Relaxed structures: Fm-3m Rh(110) on P-3m1 Ni2In3(0001)

8 cells of Rh(110) on 5 of Ni2In3(0001), with [001] along [1-100]; the film is strained by +2.0% and −0.1% in the plane and −0.2% along its normal. The learned potential PET-MAD placed the film on the substrate, for up to three pairs of terminations. DFT then relaxed up to 6 Å on each side of the interface, with the rest of the substrate held and the rest of the film rigid, and the same atoms of each slab alone.

The interface (In45Ni30Rh72), relaxed in r2SCAN+rVV10:
147
Lattice="0 7.5813 0 -10.9427 -3.7907 0 0 0 40.32" pbc="T T F"
In -10.936 -1.264 7.104
In -6.559 -1.264 7.104
In -8.747 2.527 7.104
In -4.37 2.527 7.104
In -2.182 6.318 7.104
Ni -8.75 -2.528 8.187
Ni -10.939 1.262 8.187
Ni -6.562 1.262 8.187
Ni -2.185 1.262 8.187
Ni -4.373 5.053 8.187
In -8.753 -0.002 8.899
In -4.376 -0.002 8.899
In -10.941 3.789 8.899
In -6.564 3.789 8.899
In -2.187 3.789 8.899
Ni -6.565 -1.265 9.758
Ni -8.754 2.526 9.758
Ni -4.377 2.526 9.758
Ni 0 2.526 9.758
Ni -2.188 6.316 9.758
In -8.754 -2.528 10.799
In -6.565 1.263 10.799
In -2.188 1.263 10.799
In -4.377 5.054 10.799
In 0 5.054 10.799
In -6.566 -1.264 12.349
In -8.754 2.527 12.349
In -4.377 2.527 12.349
In 0 2.527 12.349
In -2.188 6.318 12.349
Ni -8.754 -2.527 13.467
Ni -6.566 1.264 13.467
Ni -2.188 1.264 13.467
Ni -4.377 5.054 13.467
Ni 0 5.054 13.467
In -8.754 0 14.211
In -4.377 0 14.211
In 0 0 14.211
In -6.566 3.791 14.211
In -2.188 3.791 14.211
Ni -6.566 -1.264 14.955
Ni -8.754 2.527 14.955
Ni -4.377 2.527 14.955
Ni 0 2.527 14.955
Ni -2.188 6.318 14.955
In -8.754 -2.527 16.073
In -6.566 1.264 16.073
In -2.188 1.264 16.073
In -4.377 5.054 16.073
In 0 5.054 16.073
In -4.374 2.543 17.547
In -6.611 -1.264 17.617
In -2.132 6.321 17.613
In -10.91 -1.267 17.668
In -8.773 2.525 17.669
Ni -8.791 -2.5 18.728
Ni -10.896 1.292 18.726
Ni -6.62 1.269 18.692
Ni -2.131 1.268 18.692
Ni -4.377 5.046 18.702
In -4.374 -0.003 19.308
In -6.576 3.791 19.491
In -2.167 3.791 19.471
In -8.742 -0.009 19.723
In -0.003 7.575 19.716
Ni -4.37 2.596 20.035
Ni -6.475 -1.243 20.202
Ni -2.261 6.342 20.191
Ni -8.705 2.522 20.334
Ni -0.041 2.525 20.332
In -8.616 -2.572 21.325
In -6.266 1.221 21.27
In -2.489 1.218 21.272
In -4.351 4.971 21.348
In -0.144 5.01 21.322
Rh -4.386 -0.386 22.593
Rh -7.152 -0.777 22.73
Rh -9.858 -0.709 22.742
Rh -4.39 2.78 22.69
Rh -9.852 3.082 22.738
Rh -7.194 3.13 22.728
Rh -1.575 3.137 22.722
Rh -1.621 6.799 22.732
Rh -8.487 1.173 24.013
Rh -0.287 1.173 24.011
Rh -5.713 4.964 23.986
Rh -3.06 4.96 23.99
Rh -8.512 -2.603 24.113
Rh -5.856 1.172 24.114
Rh -2.915 1.18 24.111
Rh -0.255 4.982 24.114
Rh -4.379 -0.701 25.329
Rh -4.392 3.061 25.342
Rh -9.856 -0.715 25.378
Rh -7.124 -0.744 25.364
Rh -9.86 3.081 25.373
Rh -7.112 3.105 25.363
Rh -1.646 3.105 25.359
Rh -1.66 6.836 25.366
Rh -8.492 -2.613 26.736
Rh -8.48 1.183 26.708
Rh -5.756 1.176 26.724
Rh -3.014 1.185 26.725
Rh -0.293 1.178 26.707
Rh -5.74 4.975 26.705
Rh -3.03 4.965 26.704
Rh -0.277 4.974 26.736
Rh -9.857 -0.715 28.05
Rh -7.121 -0.715 28.05
Rh -4.386 -0.715 28.05
Rh -9.857 3.075 28.05
Rh -7.121 3.075 28.05
Rh -4.386 3.075 28.05
Rh -1.65 3.075 28.05
Rh -1.65 6.866 28.05
Rh -8.489 -2.611 29.339
Rh -8.489 1.18 29.339
Rh -5.753 1.18 29.339
Rh -3.018 1.18 29.339
Rh -0.282 1.18 29.339
Rh -5.753 4.971 29.339
Rh -3.018 4.971 29.339
Rh -0.282 4.971 29.339
Rh -9.855 -0.714 30.707
Rh -7.119 -0.714 30.707
Rh -4.383 -0.714 30.707
Rh -9.855 3.077 30.707
Rh -7.119 3.077 30.707
Rh -4.383 3.077 30.707
Rh -1.648 3.077 30.707
Rh -1.648 6.868 30.707
Rh -8.488 -2.611 32.062
Rh -8.488 1.18 32.062
Rh -5.752 1.18 32.062
Rh -3.016 1.18 32.062
Rh -0.281 1.18 32.062
Rh -5.752 4.971 32.062
Rh -3.016 4.971 32.062
Rh -0.281 4.971 32.062
Rh -9.852 -0.718 33.253
Rh -7.117 -0.718 33.253
Rh -4.381 -0.718 33.253
Rh -9.852 3.073 33.253
Rh -7.117 3.073 33.253
Rh -4.381 3.073 33.253
Rh -1.645 3.073 33.253
Rh -1.645 6.864 33.253

The strained slab of Fm-3m Rh(110) alone (Rh72), relaxed in r2SCAN+rVV10:
72
Lattice="0 7.5813 0 -10.9427 -3.7907 0 0 0 24" pbc="T T F"
Rh -9.861 -0.712 6.79
Rh -7.125 -0.712 6.79
Rh -4.389 -0.712 6.79
Rh -9.861 3.079 6.79
Rh -7.125 3.079 6.79
Rh -4.389 3.079 6.79
Rh -1.654 3.079 6.79
Rh -1.654 6.869 6.79
Rh -8.493 -2.607 7.989
Rh -8.493 1.183 7.989
Rh -5.757 1.183 7.989
Rh -3.022 1.183 7.989
Rh -0.286 1.183 7.989
Rh -5.757 4.974 7.989
Rh -3.022 4.974 7.989
Rh -0.286 4.974 7.989
Rh -9.861 -0.712 9.339
Rh -7.125 -0.712 9.339
Rh -4.39 -0.712 9.339
Rh -9.861 3.079 9.339
Rh -7.125 3.079 9.339
Rh -4.39 3.079 9.339
Rh -1.654 3.079 9.339
Rh -1.654 6.869 9.339
Rh -8.493 -2.607 10.689
Rh -8.493 1.183 10.689
Rh -5.758 1.183 10.689
Rh -3.022 1.184 10.689
Rh -0.286 1.183 10.689
Rh -5.758 4.974 10.689
Rh -3.022 4.974 10.689
Rh -0.286 4.974 10.689
Rh -9.862 -0.712 12.01
Rh -7.126 -0.712 12.01
Rh -4.39 -0.712 12.01
Rh -9.862 3.079 12.01
Rh -7.126 3.079 12.01
Rh -4.39 3.079 12.01
Rh -1.655 3.079 12.01
Rh -1.655 6.869 12.01
Rh -8.494 -2.608 13.3
Rh -8.494 1.183 13.3
Rh -5.758 1.183 13.3
Rh -3.022 1.183 13.3
Rh -0.287 1.183 13.3
Rh -5.758 4.974 13.3
Rh -3.022 4.974 13.3
Rh -0.287 4.974 13.3
Rh -9.859 -0.71 14.667
Rh -7.124 -0.711 14.667
Rh -4.388 -0.711 14.667
Rh -9.859 3.08 14.667
Rh -7.124 3.08 14.667
Rh -4.388 3.08 14.667
Rh -1.652 3.08 14.667
Rh -1.652 6.871 14.667
Rh -8.492 -2.607 16.023
Rh -8.492 1.183 16.023
Rh -5.757 1.183 16.023
Rh -3.021 1.183 16.023
Rh -0.285 1.183 16.023
Rh -5.757 4.974 16.023
Rh -3.021 4.974 16.023
Rh -0.285 4.974 16.023
Rh -9.857 -0.715 17.213
Rh -7.121 -0.715 17.213
Rh -4.386 -0.714 17.213
Rh -9.857 3.076 17.213
Rh -7.121 3.076 17.213
Rh -4.386 3.076 17.213
Rh -1.65 3.076 17.213
Rh -1.65 6.867 17.213
